Relaxed structures: Fd-3m Lu2Ti2O7(110) on Fd-3m Ge(110)

1 cell of Lu2Ti2O7(110) on 3 of Ge(110), with [1-10] along [1-1-2]; the film is strained by −1.4% and −1.4% in the plane and +1.3% along its normal. The learned potential PET-MAD placed the film on the substrate, for up to three pairs of terminations. DFT then relaxed up to 6 Å on each side of the interface, with the rest of the substrate held and the rest of the film rigid, and the same atoms of each slab alone.

The interface (66 Ge, 6 H, 24 Lu, 84 O and 24 Ti atoms), relaxed in r2SCAN+rVV10:
204
Lattice="4.0008 5.658 0 -8.0016 5.658 0 0 0 60.48" pbc="T T F"
H 0.011 1.942 7.783
H -6 5.136 7.779
H -1.999 5.136 7.779
H 2.002 5.136 7.779
H -3.99 7.6 7.783
H 0.011 7.6 7.783
Ge -3.997 2.852 9.025
Ge 0.004 2.852 9.025
Ge -1.997 4.229 9.025
Ge 2.004 4.229 9.025
Ge -3.997 8.509 9.025
Ge -1.997 9.887 9.025
Ge 0.004 1.418 10.996
Ge -5.998 5.659 10.997
Ge -1.997 5.659 10.997
Ge 2.004 5.659 10.997
Ge -3.997 7.076 10.996
Ge 0.004 7.076 10.996
Ge -3.999 2.829 12.999
Ge 0.002 2.829 12.999
Ge -5.999 4.246 12.998
Ge -1.998 4.246 12.998
Ge 2.003 4.246 12.998
Ge -3.999 8.487 12.999
Ge 0 1.415 14.999
Ge -6.001 5.658 14.999
Ge -2 5.658 14.999
Ge 2 5.658 14.999
Ge -4.001 7.072 14.999
Ge 0 7.072 14.999
Ge -4.001 2.829 17
Ge 0 2.829 17
Ge -6.001 4.244 17
Ge -2 4.244 17
Ge 2 4.244 17
Ge -4.001 8.487 17
Ge 0 1.415 19
Ge -6.001 5.658 19
Ge -2 5.658 19
Ge 2 5.658 19
Ge -4.001 7.072 19
Ge 0 7.072 19
Ge -4.001 2.829 21.001
Ge 0 2.829 21.001
Ge -6.001 4.244 21.001
Ge -2 4.244 21.001
Ge 2 4.244 21.001
Ge -4.001 8.487 21.001
Ge 0 1.415 23.001
Ge -6.001 5.658 23.001
Ge -2 5.658 23.001
Ge 2 5.658 23.001
Ge -4.001 7.072 23.001
Ge 0 7.072 23.001
Ge -0.027 8.491 24.946
Ge -0.015 2.824 25.028
Ge -2.03 4.215 24.955
Ge 2 4.251 25.044
Ge -4.01 8.494 25.037
Ge -6.016 4.286 25.058
Ge -0.04 6.993 26.837
Ge -2.046 5.636 26.911
Ge -0.088 1.448 27.116
Ge 1.945 5.571 27.121
Ge -6.023 5.764 27.073
Ge -3.982 7.136 27.098
Ge -0.037 3.3 28.754
Ge -5.865 4.164 28.942
Ge 0.086 8.227 28.855
Ge -2.224 4.347 28.992
Ge -4.043 8.578 29.182
Ge 1.959 4.53 29.509
O -5.479 4.993 30.669
O -3.63 7.51 30.745
Ti -3.616 5.46 31.073
Lu -1.201 7.891 31.279
O -1.747 5.861 31.642
O -3.431 3.62 31.663
O 0.487 6.824 32.378
O -0.8 3.468 32.746
O -4.559 10.419 32.755
Ti -2.475 2.635 32.924
Lu -6.371 5.343 32.918
Ti -0.518 5.319 32.923
O -4.107 5.87 32.86
O -6.333 7.429 32.921
Lu -4.38 8.16 32.946
O -2.233 8.783 32.925
O -1.526 1.59 34.31
O 0.771 4.791 34.301
Ti 2.648 5.313 34.328
O -3.364 3.34 34.367
O -1.494 5.957 34.355
Lu 0.537 2.536 34.476
Ti -3.433 5.376 34.687
O -7.577 5.786 34.913
Lu -1.543 8.283 34.851
O -5.184 9.144 34.923
O -5.237 4.911 34.959
O -3.589 7.226 34.97
Lu -2.372 2.418 36.408
O -0.395 3.213 36.387
O -2.748 4.882 36.362
Lu -0.312 5.343 36.415
Ti -6.484 5.413 36.422
O 1.909 5.829 36.399
O -6.116 7.266 36.406
Ti -4.492 8.232 36.427
O -2.758 9.138 36.439
O -0.424 7.478 36.468
O -5.291 4.908 37.889
O -7.597 5.843 37.893
O -3.604 7.275 37.893
O -5.288 9.135 37.888
Lu 0.556 2.544 38.176
Ti -3.444 5.376 38.176
Ti 2.559 5.374 38.179
Lu -1.447 8.207 38.176
O -1.603 1.615 38.465
O -3.288 3.477 38.467
O 0.712 4.907 38.467
O -1.596 5.846 38.463
Ti -2.446 2.547 39.956
O -0.79 3.502 39.955
O 3.21 4.927 39.956
Lu -6.442 5.375 39.956
Ti -0.444 5.377 39.955
O -4.095 5.819 39.957
O -0.105 7.253 39.959
O -6.462 7.511 39.956
Lu -4.446 8.203 39.957
O -2.429 8.9 39.957
O -3.287 3.477 41.446
O 0.711 4.908 41.447
O -1.604 1.617 41.451
O -1.595 5.843 41.451
Lu 0.553 2.549 41.734
Ti -3.442 5.374 41.737
Ti 2.557 5.376 41.734
Lu -1.445 8.202 41.735
O -5.289 4.907 42.025
O -7.597 5.846 42.021
O -3.603 7.273 42.023
O -5.288 9.135 42.025
Lu -2.445 2.545 43.515
O -0.428 3.242 43.516
O -2.792 4.927 43.515
Ti -6.445 5.377 43.514
Lu -0.441 5.375 43.515
O 1.906 5.819 43.516
O -6.107 7.253 43.518
O -0.461 7.511 43.515
Ti -4.447 8.205 43.514
O -2.791 9.16 43.513
O -5.291 4.908 45.005
O -7.597 5.843 45.01
O -3.604 7.275 45.01
O -5.288 9.135 45.004
Lu 0.556 2.544 45.293
Ti -3.444 5.376 45.293
Ti 2.559 5.374 45.296
Lu -1.447 8.207 45.293
O -1.603 1.615 45.581
O -3.288 3.477 45.583
O 0.712 4.907 45.584
O -1.596 5.846 45.58
O -0.774 3.488 47.037
O -6.415 7.475 47.038
Ti -2.508 2.585 47.064
O 3.298 4.848 47.131
Lu -6.29 5.334 47.097
Ti -0.502 5.421 47.063
O -4.077 5.825 47.105
O -0.082 7.242 47.051
Lu -4.354 8.07 47.108
O -2.365 8.855 47.142
O -1.597 1.557 48.484
O 0.773 4.905 48.486
Lu 0.441 2.626 48.628
O -3.221 3.497 48.56
O -1.597 5.791 48.563
Ti 2.561 5.372 48.743
Lu -1.495 8.245 49.116
Ti -3.376 5.328 49.183
O -7.547 5.97 49.243
O -5.372 9.043 49.243
O -5.245 4.861 49.277
O -3.554 7.247 49.278
Lu -2.397 2.517 50.62
O -0.231 3.104 50.553
Lu -0.398 5.342 50.618
O 1.909 5.838 50.575
Ti -6.591 5.384 50.688
O -0.356 7.435 50.657
Ti -4.497 8.342 50.689
O -2.585 4.769 50.763
O -2.801 9.168 50.805
O -5.575 6.884 51.199
O -7.691 5.813 52.129
O -5.267 9.235 52.129
Lu 0.667 2.478 52.287
Ti 2.297 5.564 52.305
O -1.588 1.767 52.609
O 0.58 4.828 52.608

The strained slab of Fd-3m Lu2Ti2O7(110) alone (24 Lu, 84 O and 24 Ti atoms), relaxed in r2SCAN+rVV10:
132
Lattice="4.0008 5.658 0 -8.0016 5.658 0 0 0 35.84" pbc="T T F"
O -5.444 4.812 7.124
O -3.605 7.417 7.123
Ti -3.73 5.555 7.388
Lu -1.342 8.111 7.425
O -3.312 3.558 7.584
O -1.709 5.826 7.584
O 0.392 6.883 8.493
O -0.82 3.496 8.904
O -4.568 10.389 8.934
Ti -2.516 2.67 9.011
Ti -0.606 5.371 9.012
Lu -6.392 5.317 9.103
O -4.109 5.822 9.121
O -6.343 7.402 9.088
Lu -4.394 8.143 9.101
O -2.235 8.74 9.144
O -1.563 1.585 10.419
O 0.736 4.835 10.415
O -3.398 3.363 10.459
Ti 2.613 5.312 10.492
O -1.556 5.971 10.459
Lu 0.487 2.575 10.575
Ti -3.453 5.357 10.938
O -7.616 5.788 11.11
Lu -1.561 8.262 11.056
O -5.245 9.14 11.112
O -5.253 4.887 11.171
O -3.612 7.21 11.174
O -0.384 3.189 12.539
O -2.706 4.828 12.539
Lu -2.363 2.39 12.566
Lu -0.296 5.321 12.58
Ti -6.519 5.407 12.598
O 1.897 5.819 12.563
O -6.11 7.236 12.621
O -0.42 7.457 12.642
Ti -4.524 8.231 12.599
O -2.775 9.121 12.628
O -5.306 4.896 14.073
O -7.613 5.83 14.077
O -3.62 7.263 14.077
O -5.304 9.123 14.072
Lu 0.54 2.532 14.361
Ti -3.46 5.364 14.36
Ti 2.543 5.361 14.363
Lu -1.463 8.195 14.36
O -1.619 1.603 14.649
O -1.612 5.834 14.647
O -3.304 3.465 14.651
O 0.696 4.895 14.651
Ti -2.462 2.535 16.14
O -0.806 3.49 16.139
O 3.194 4.915 16.141
Lu -6.458 5.363 16.141
Ti -0.46 5.364 16.139
O -4.111 5.807 16.142
O -0.121 7.24 16.143
O -6.478 7.499 16.141
Lu -4.462 8.191 16.141
O -2.445 8.888 16.142
O -1.62 1.604 17.635
O -3.303 3.465 17.63
O 0.695 4.896 17.631
O -1.611 5.83 17.635
Lu 0.537 2.537 17.919
Ti -3.458 5.361 17.921
Ti 2.541 5.364 17.919
Lu -1.461 8.19 17.919
O -5.305 4.895 18.209
O -7.613 5.834 18.206
O -3.619 7.261 18.207
O -5.304 9.123 18.209
Lu -2.461 2.533 19.699
O -0.445 3.23 19.7
O -2.807 4.915 19.699
Ti -6.461 5.364 19.698
Lu -0.457 5.363 19.699
O 1.89 5.807 19.7
O -6.123 7.24 19.702
O -0.477 7.499 19.699
Ti -4.463 8.193 19.698
O -2.807 9.148 19.697
O -5.306 4.896 21.19
O -7.613 5.83 21.194
O -3.62 7.263 21.194
O -5.304 9.123 21.188
Lu 0.54 2.532 21.477
Ti -3.46 5.364 21.477
Ti 2.543 5.361 21.48
Lu -1.463 8.195 21.477
O -1.619 1.603 21.765
O -3.304 3.465 21.767
O 0.696 4.895 21.768
O -1.612 5.834 21.764
Ti -2.524 2.573 23.248
O -0.79 3.475 23.221
Ti -0.518 5.409 23.247
O -0.098 7.23 23.235
O -6.431 7.463 23.222
O 3.282 4.836 23.315
Lu -6.306 5.322 23.282
O -4.093 5.813 23.289
Lu -4.37 8.058 23.293
O -2.381 8.843 23.326
O -1.613 1.544 24.668
O -3.237 3.485 24.744
O 0.757 4.893 24.671
O -1.613 5.778 24.747
Lu 0.425 2.614 24.812
Ti 2.545 5.36 24.927
Lu -1.511 8.233 25.3
Ti -3.392 5.316 25.368
O -7.563 5.958 25.427
O -5.388 9.031 25.427
O -5.261 4.848 25.461
O -3.57 7.235 25.462
O -0.247 3.091 26.737
Lu -2.413 2.505 26.804
Lu -0.414 5.33 26.802
O 1.893 5.826 26.759
O -0.372 7.423 26.841
O -2.601 4.756 26.947
Ti -6.607 5.372 26.872
Ti -4.513 8.329 26.873
O -2.817 9.156 26.989
O -5.591 6.872 27.383
O -7.707 5.801 28.313
O -5.283 9.223 28.313
Lu 0.651 2.466 28.472
Ti 2.281 5.552 28.49
O -1.604 1.755 28.793
O 0.564 4.816 28.792
